Relaxed structures from a DFT study of these cases, among others:
- an antiparallel bilayer of HfSe2 on GaSe in AbbA BaC stacking; sites lettered from the bottom, anions in capitals, strained to a common lattice
- an antiparallel bilayer of HfSe2 on GaSe in AbbA CbA stacking; sites lettered from the bottom, anions in capitals, strained to a common lattice
- an antiparallel bilayer of HfSe2 on GaSe midway between AbbA BaC and AbbA CbA stacking; sites lettered from the bottom, anions in capitals, strained to a common lattice
- an antiparallel bilayer of HfSe2 on GaSe in AbbA AcB stacking; sites lettered from the bottom, anions in capitals, strained to a common lattice
- an antiparallel bilayer of HfSe2 on GaSe sliding from AbbA BaC to AbbA CbA stacking; sites lettered from the bottom, anions in capitals, strained to a common lattice
- an antiparallel bilayer of HfSe2 on GaSe with its upper layer shifted 1/6 of the cell's long diagonal from AbbA AcB stacking; sites lettered from the bottom, anions in capitals, strained to a common lattice
- an antiparallel bilayer of HfSe2 on GaSe with its upper layer shifted 5/12 of the cell's long diagonal from AbbA AcB stacking; sites lettered from the bottom, anions in capitals, strained to a common lattice
- an antiparallel bilayer of HfSe2 on GaSe with its upper layer shifted 7/12 of the cell's long diagonal from AbbA AcB stacking; sites lettered from the bottom, anions in capitals, strained to a common lattice

They can include metastable forms, forms that only their symmetry keeps from distorting, and reference structures, such as a clean host or a free molecule. Many lattices were held, and may come from another functional.

A free-standing sheet (2 Ga and 2 Se atoms), relaxed in r2SCAN+rVV10:
4
Lattice="3.2256 -1.8754 0 3.2256 1.8754 0 0 0 19" pbc="T T F"
Se 6.449 0 7.115
Ga 2.153 0 8.284
Ga 2.153 0 10.716
Se 6.449 0 11.885

A free-standing sheet (2 Ga and 2 Se atoms), relaxed in r2SCAN+rVV10:
4
Lattice="3.2711 -1.8754 0 3.2711 1.8754 0 0 0 19" pbc="T T F"
Se 0.002 0 7.127
Ga 2.179 0 8.284
Ga 2.179 0 10.716
Se 0.002 0 11.873

A free-standing sheet (1 Hf and 2 Se atoms), relaxed in r2SCAN+rVV10:
3
Lattice="3.2235 -1.8742 0 3.2235 1.8742 0 0 0 18" pbc="T T F"
Se 6.444 0 7.436
Hf 2.149 0 9
Se 4.301 0 10.564

A free-standing sheet (1 Hf and 2 Se atoms), relaxed in r2SCAN+rVV10:
3
Lattice="3.2689 -1.8742 0 3.2689 1.8742 0 0 0 18" pbc="T T F"
Se 0.003 0 7.447
Hf 2.179 0 9
Se 4.356 0 10.553

A free-standing sheet (2 Ga and 2 Se atoms), relaxed in r2SCAN+rVV10:
4
Lattice="3.2473 -1.8748 0 3.2473 1.8748 0 0 0 19" pbc="T T F"
Se 0 0 7.121
Ga 2.165 0 8.284
Ga 2.165 0 10.716
Se 0 0 11.879

A free-standing sheet (1 Hf and 2 Se atoms), relaxed in r2SCAN+rVV10:
3
Lattice="3.2473 -1.8748 0 3.2473 1.8748 0 0 0 18" pbc="T T F"
Se 0 0 7.442
Hf 2.165 0 9
Se 4.33 0 10.558

A free-standing sheet (2 Ga, 1 Hf and 4 Se atoms), relaxed in r2SCAN+rVV10:
7
Lattice="3.2473 -1.8748 0 3.2473 1.8748 0 0 0 26" pbc="T T F"
Se 0 0 7.152
Ga 2.165 0 8.315
Ga 2.165 0 10.748
Se 0 0 11.912
Se 0 0 15.745
Hf 4.33 0 17.303
Se 2.165 0 18.861

A free-standing sheet (2 Ga, 1 Hf and 4 Se atoms), relaxed in r2SCAN+rVV10 with the layers' lateral shift held:
7
Lattice="3.2473 -1.8748 0 3.2473 1.8748 0 0 0 26" pbc="T T F"
Se 0.009 0 7.271
Ga 2.174 0 8.434
Ga 2.158 0 10.866
Se 6.483 0 12.03
Se 1.086 0 15.613
Hf 5.41 0 17.171
Se 3.246 0 18.729

A free-standing sheet (2 Ga, 1 Hf and 4 Se atoms), relaxed in r2SCAN+rVV10:
7
Lattice="3.2473 -1.8748 0 3.2473 1.8748 0 0 0 26" pbc="T T F"
Se 0 0 7.433
Ga 2.165 0 8.596
Ga 2.165 0 11.029
Se 0 0 12.193
Se 2.165 0 15.484
Hf 0 0 17.043
Se 4.33 0 18.601

A free-standing sheet (2 Ga, 1 Hf and 4 Se atoms), relaxed in r2SCAN+rVV10 with the layers' lateral shift held:
7
Lattice="3.2473 -1.8748 0 3.2473 1.8748 0 0 0 26" pbc="T T F"
Se 6.492 0 7.408
Ga 2.162 0 8.571
Ga 2.168 0 11.003
Se 0.003 0 12.167
Se 2.705 0 15.495
Hf 0.543 0 17.053
Se 4.871 0 18.612

A free-standing sheet (2 Ga, 1 Hf and 4 Se atoms), relaxed in r2SCAN+rVV10 with the layers' lateral shift held:
7
Lattice="3.2473 -1.8748 0 3.2473 1.8748 0 0 0 26" pbc="T T F"
Se 0 0 7.399
Ga 2.165 0 8.563
Ga 2.166 0 10.995
Se 6.493 0 12.159
Se 3.248 0 15.499
Hf 1.083 0 17.057
Se 5.412 0 18.615

A free-standing sheet (2 Ga, 1 Hf and 4 Se atoms), relaxed in r2SCAN+rVV10 with the layers' lateral shift held:
7
Lattice="3.2473 -1.8748 0 3.2473 1.8748 0 0 0 26" pbc="T T F"
Se 0.005 0 7.437
Ga 2.169 0 8.601
Ga 2.163 0 11.033
Se 6.488 0 12.196
Se 3.79 0 15.455
Hf 1.623 0 17.014
Se 5.952 0 18.572

A free-standing sheet (2 Ga, 1 Hf and 4 Se atoms), relaxed in r2SCAN+rVV10:
7
Lattice="3.2473 -1.8748 0 3.2473 1.8748 0 0 0 26" pbc="T T F"
Se 0 0 7.481
Ga 2.165 0 8.644
Ga 2.165 0 11.077
Se 0 0 12.239
Se 4.33 0 15.421
Hf 2.165 0 16.979
Se 0 0 18.538

A free-standing sheet (2 Ga, 1 Hf and 4 Se atoms), relaxed in r2SCAN+rVV10 with the layers' lateral shift held:
7
Lattice="3.2473 -1.8748 0 3.2473 1.8748 0 0 0 26" pbc="T T F"
Se 6.485 0 7.279
Ga 2.156 0 8.442
Ga 2.171 0 10.874
Se 0.011 0 12.038
Se 5.409 0 15.602
Hf 3.25 0 17.16
Se 1.083 0 18.719

A free-standing sheet (2 Ga and 2 Se atoms), relaxed in rev-vdW-DF2:
4
Lattice="3.2989 -1.8914 0 3.2989 1.8914 0 0 0 19" pbc="T T F"
Se 0.002 0 7.097
Ga 2.197 0 8.274
Ga 2.197 0 10.726
Se 0.002 0 11.903

A free-standing sheet (1 Hf and 2 Se atoms), relaxed in rev-vdW-DF2:
3
Lattice="3.2111 -1.867 0 3.2111 1.867 0 0 0 18" pbc="T T F"
Se 6.419 0 7.413
Hf 2.141 0 9
Se 4.285 0 10.587

A free-standing sheet (2 Ga and 2 Se atoms), relaxed in rev-vdW-DF2:
4
Lattice="3.2552 -1.8794 0 3.2552 1.8794 0 0 0 19" pbc="T T F"
Se 0 0 7.082
Ga 2.17 0 8.275
Ga 2.17 0 10.725
Se 0 0 11.918

A free-standing sheet (1 Hf and 2 Se atoms), relaxed in rev-vdW-DF2:
3
Lattice="3.2552 -1.8794 0 3.2552 1.8794 0 0 0 18" pbc="T T F"
Se 0 0 7.429
Hf 2.17 0 9
Se 4.34 0 10.571

A free-standing sheet (2 Ga, 1 Hf and 4 Se atoms), relaxed in rev-vdW-DF2:
7
Lattice="3.2552 -1.8794 0 3.2552 1.8794 0 0 0 26" pbc="T T F"
Se 0 0 7.139
Ga 2.17 0 8.333
Ga 2.17 0 10.783
Se 0 0 11.978
Se 0 0 15.718
Hf 4.34 0 17.289
Se 2.17 0 18.861

A free-standing sheet (2 Ga, 1 Hf and 4 Se atoms), relaxed in rev-vdW-DF2 with the layers' lateral shift held:
7
Lattice="3.2552 -1.8794 0 3.2552 1.8794 0 0 0 26" pbc="T T F"
Se 0.011 0 7.257
Ga 2.181 0 8.45
Ga 2.161 0 10.9
Se 6.498 0 12.096
Se 1.089 0 15.588
Hf 5.422 0 17.16
Se 3.255 0 18.731

A free-standing sheet (2 Ga, 1 Hf and 4 Se atoms), relaxed in rev-vdW-DF2:
7
Lattice="3.2552 -1.8794 0 3.2552 1.8794 0 0 0 26" pbc="T T F"
Se 0 0 7.411
Ga 2.17 0 8.604
Ga 2.17 0 11.055
Se 0 0 12.251
Se 2.17 0 15.47
Hf 0 0 17.043
Se 4.34 0 18.614

A free-standing sheet (2 Ga, 1 Hf and 4 Se atoms), relaxed in rev-vdW-DF2 with the layers' lateral shift held:
7
Lattice="3.2552 -1.8794 0 3.2552 1.8794 0 0 0 26" pbc="T T F"
Se 6.507 0 7.389
Ga 2.166 0 8.583
Ga 2.174 0 11.033
Se 0.004 0 12.228
Se 2.711 0 15.476
Hf 0.544 0 17.048
Se 4.882 0 18.619

A free-standing sheet (2 Ga, 1 Hf and 4 Se atoms), relaxed in rev-vdW-DF2 with the layers' lateral shift held:
7
Lattice="3.2552 -1.8794 0 3.2552 1.8794 0 0 0 26" pbc="T T F"
Se 0.001 0 7.386
Ga 2.171 0 8.579
Ga 2.17 0 11.029
Se 6.508 0 12.225
Se 3.256 0 15.473
Hf 1.086 0 17.045
Se 5.424 0 18.616

A free-standing sheet (2 Ga, 1 Hf and 4 Se atoms), relaxed in rev-vdW-DF2 with the layers' lateral shift held:
7
Lattice="3.2552 -1.8794 0 3.2552 1.8794 0 0 0 26" pbc="T T F"
Se 0.007 0 7.421
Ga 2.177 0 8.614
Ga 2.165 0 11.065
Se 6.501 0 12.26
Se 3.8 0 15.433
Hf 1.627 0 17.006
Se 5.966 0 18.578

A free-standing sheet (2 Ga, 1 Hf and 4 Se atoms), relaxed in rev-vdW-DF2:
7
Lattice="3.2552 -1.8794 0 3.2552 1.8794 0 0 0 26" pbc="T T F"
Se 0 0 7.47
Ga 2.17 0 8.663
Ga 2.17 0 11.114
Se 0 0 12.308
Se 4.34 0 15.392
Hf 2.17 0 16.965
Se 0 0 18.537

A free-standing sheet (2 Ga, 1 Hf and 4 Se atoms), relaxed in rev-vdW-DF2 with the layers' lateral shift held:
7
Lattice="3.2552 -1.8794 0 3.2552 1.8794 0 0 0 26" pbc="T T F"
Se 6.499 0 7.265
Ga 2.159 0 8.458
Ga 2.179 0 10.908
Se 0.014 0 12.104
Se 5.421 0 15.578
Hf 3.259 0 17.149
Se 1.086 0 18.721

A free-standing sheet (2 Ga and 2 Se atoms), relaxed in optB86b-vdW:
4
Lattice="3.2906 -1.8866 0 3.2906 1.8866 0 0 0 19" pbc="T T F"
Se 0.002 0 7.097
Ga 2.192 0 8.277
Ga 2.192 0 10.723
Se 0.002 0 11.903

A free-standing sheet (1 Hf and 2 Se atoms), relaxed in optB86b-vdW:
3
Lattice="3.2064 -1.8642 0 3.2064 1.8642 0 0 0 18" pbc="T T F"
Se 6.409 0 7.41
Hf 2.138 0 9
Se 4.279 0 10.59

A free-standing sheet (2 Ga and 2 Se atoms), relaxed in optB86b-vdW:
4
Lattice="3.2487 -1.8757 0 3.2487 1.8757 0 0 0 19" pbc="T T F"
Se 0 0 7.082
Ga 2.166 0 8.277
Ga 2.166 0 10.723
Se 0 0 11.918

A free-standing sheet (1 Hf and 2 Se atoms), relaxed in optB86b-vdW:
3
Lattice="3.2487 -1.8757 0 3.2487 1.8757 0 0 0 18" pbc="T T F"
Se 0 0 7.426
Hf 2.166 0 9
Se 4.332 0 10.574

A free-standing sheet (2 Ga, 1 Hf and 4 Se atoms), relaxed in optB86b-vdW:
7
Lattice="3.2487 -1.8757 0 3.2487 1.8757 0 0 0 26" pbc="T T F"
Se 0 0 7.138
Ga 2.166 0 8.333
Ga 2.166 0 10.778
Se 0 0 11.976
Se 0 0 15.713
Hf 4.332 0 17.287
Se 2.166 0 18.862

A free-standing sheet (2 Ga, 1 Hf and 4 Se atoms), relaxed in optB86b-vdW with the layers' lateral shift held:
7
Lattice="3.2487 -1.8757 0 3.2487 1.8757 0 0 0 26" pbc="T T F"
Se 0.012 0 7.255
Ga 2.177 0 8.45
Ga 2.156 0 10.896
Se 6.484 0 12.093
Se 1.087 0 15.584
Hf 5.411 0 17.158
Se 3.249 0 18.733

A free-standing sheet (2 Ga, 1 Hf and 4 Se atoms), relaxed in optB86b-vdW:
7
Lattice="3.2487 -1.8757 0 3.2487 1.8757 0 0 0 26" pbc="T T F"
Se 0 0 7.408
Ga 2.166 0 8.603
Ga 2.166 0 11.049
Se 0 0 12.247
Se 2.166 0 15.466
Hf 0 0 17.042
Se 4.332 0 18.616

A free-standing sheet (2 Ga, 1 Hf and 4 Se atoms), relaxed in optB86b-vdW with the layers' lateral shift held:
7
Lattice="3.2487 -1.8757 0 3.2487 1.8757 0 0 0 26" pbc="T T F"
Se 6.494 0 7.387
Ga 2.162 0 8.582
Ga 2.17 0 11.028
Se 0.004 0 12.225
Se 2.706 0 15.472
Hf 0.543 0 17.048
Se 4.873 0 18.622

A free-standing sheet (2 Ga, 1 Hf and 4 Se atoms), relaxed in optB86b-vdW with the layers' lateral shift held:
7
Lattice="3.2487 -1.8757 0 3.2487 1.8757 0 0 0 26" pbc="T T F"
Se 0.001 0 7.383
Ga 2.167 0 8.578
Ga 2.166 0 11.024
Se 6.495 0 12.221
Se 3.249 0 15.47
Hf 1.083 0 17.045
Se 5.414 0 18.619

A free-standing sheet (2 Ga, 1 Hf and 4 Se atoms), relaxed in optB86b-vdW with the layers' lateral shift held:
7
Lattice="3.2487 -1.8757 0 3.2487 1.8757 0 0 0 26" pbc="T T F"
Se 0.007 0 7.417
Ga 2.173 0 8.613
Ga 2.161 0 11.059
Se 6.488 0 12.255
Se 3.792 0 15.431
Hf 1.624 0 17.006
Se 5.955 0 18.581

A free-standing sheet (2 Ga, 1 Hf and 4 Se atoms), relaxed in optB86b-vdW:
7
Lattice="3.2487 -1.8757 0 3.2487 1.8757 0 0 0 26" pbc="T T F"
Se 0 0 7.466
Ga 2.166 0 8.661
Ga 2.166 0 11.107
Se 0 0 12.303
Se 4.332 0 15.389
Hf 2.166 0 16.965
Se 0 0 18.54

A free-standing sheet (2 Ga, 1 Hf and 4 Se atoms), relaxed in optB86b-vdW with the layers' lateral shift held:
7
Lattice="3.2487 -1.8757 0 3.2487 1.8757 0 0 0 26" pbc="T T F"
Se 6.485 0 7.263
Ga 2.154 0 8.458
Ga 2.175 0 10.904
Se 0.015 0 12.101
Se 5.411 0 15.573
Hf 3.252 0 17.147
Se 1.084 0 18.722

A free-standing sheet (2 Ga and 2 Se atoms), relaxed in LDA:
4
Lattice="3.2324 -1.8532 0 3.2324 1.8532 0 0 0 19" pbc="T T F"
Se 0.002 0 7.137
Ga 2.153 0 8.298
Ga 2.153 0 10.702
Se 0.002 0 11.863

A free-standing sheet (1 Hf and 2 Se atoms), relaxed in LDA:
3
Lattice="3.1598 -1.8371 0 3.1598 1.8371 0 0 0 18" pbc="T T F"
Se 6.316 0 7.428
Hf 2.107 0 9
Se 4.217 0 10.572

A free-standing sheet (2 Ga and 2 Se atoms), relaxed in LDA:
4
Lattice="3.1967 -1.8456 0 3.1967 1.8456 0 0 0 19" pbc="T T F"
Se 0 0 7.124
Ga 2.131 0 8.299
Ga 2.131 0 10.701
Se 0 0 11.876

A free-standing sheet (1 Hf and 2 Se atoms), relaxed in LDA:
3
Lattice="3.1967 -1.8456 0 3.1967 1.8456 0 0 0 18" pbc="T T F"
Se 0 0 7.442
Hf 2.131 0 9
Se 4.262 0 10.558

A free-standing sheet (2 Ga, 1 Hf and 4 Se atoms), relaxed in LDA:
7
Lattice="3.1967 -1.8456 0 3.1967 1.8456 0 0 0 26" pbc="T T F"
Se 0 0 7.233
Ga 2.131 0 8.407
Ga 2.131 0 10.811
Se 0 0 11.988
Se 0 0 15.636
Hf 4.262 0 17.195
Se 2.131 0 18.754

A free-standing sheet (2 Ga, 1 Hf and 4 Se atoms), relaxed in LDA with the layers' lateral shift held:
7
Lattice="3.1967 -1.8456 0 3.1967 1.8456 0 0 0 26" pbc="T T F"
Se 0.008 0 7.35
Ga 2.139 0 8.524
Ga 2.124 0 10.927
Se 6.384 0 12.105
Se 1.068 0 15.506
Hf 5.324 0 17.066
Se 3.198 0 18.624

A free-standing sheet (2 Ga, 1 Hf and 4 Se atoms), relaxed in LDA:
7
Lattice="3.1967 -1.8456 0 3.1967 1.8456 0 0 0 26" pbc="T T F"
Se 0 0 7.514
Ga 2.131 0 8.688
Ga 2.131 0 11.092
Se 0 0 12.271
Se 2.131 0 15.37
Hf 0 0 16.932
Se 4.262 0 18.49

A free-standing sheet (2 Ga, 1 Hf and 4 Se atoms), relaxed in LDA with the layers' lateral shift held:
7
Lattice="3.1967 -1.8456 0 3.1967 1.8456 0 0 0 26" pbc="T T F"
Se 6.391 0 7.49
Ga 2.128 0 8.664
Ga 2.134 0 11.068
Se 0.003 0 12.246
Se 2.663 0 15.379
Hf 0.535 0 16.941
Se 4.794 0 18.499

A free-standing sheet (2 Ga, 1 Hf and 4 Se atoms), relaxed in LDA with the layers' lateral shift held:
7
Lattice="3.1967 -1.8456 0 3.1967 1.8456 0 0 0 26" pbc="T T F"
Se 0.001 0 7.488
Ga 2.132 0 8.663
Ga 2.131 0 11.067
Se 6.391 0 12.244
Se 3.197 0 15.374
Hf 1.067 0 16.936
Se 5.327 0 18.495

A free-standing sheet (2 Ga, 1 Hf and 4 Se atoms), relaxed in LDA with the layers' lateral shift held:
7
Lattice="3.1967 -1.8456 0 3.1967 1.8456 0 0 0 26" pbc="T T F"
Se 0.007 0 7.537
Ga 2.138 0 8.711
Ga 2.126 0 11.116
Se 6.385 0 12.292
Se 3.731 0 15.316
Hf 1.598 0 16.878
Se 5.859 0 18.438

A free-standing sheet (2 Ga, 1 Hf and 4 Se atoms), relaxed in LDA:
7
Lattice="3.1967 -1.8456 0 3.1967 1.8456 0 0 0 26" pbc="T T F"
Se 0 0 7.588
Ga 2.131 0 8.762
Ga 2.131 0 11.166
Se 0 0 12.342
Se 4.262 0 15.271
Hf 2.131 0 16.834
Se 0 0 18.393

A free-standing sheet (2 Ga, 1 Hf and 4 Se atoms), relaxed in LDA with the layers' lateral shift held:
7
Lattice="3.1967 -1.8456 0 3.1967 1.8456 0 0 0 26" pbc="T T F"
Se 6.384 0 7.361
Ga 2.122 0 8.536
Ga 2.138 0 10.939
Se 0.011 0 12.116
Se 5.325 0 15.49
Hf 3.2 0 17.05
Se 1.065 0 18.609

A free-standing sheet (2 Ga, 1 Hf and 4 Se atoms), relaxed in r2SCAN+rVV10 with the layers' lateral shift held:
7
Lattice="3.2473 -1.8748 0 3.2473 1.8748 0 0 0 26" pbc="T T F"
Se 3.247 1.865 7.349
Ga 2.164 -0.01 8.512
Ga 2.166 0.008 10.945
Se 3.247 -1.862 12.109
Se 3.247 0.465 15.549
Hf 1.083 0.471 17.107
Se 5.412 0.47 18.665
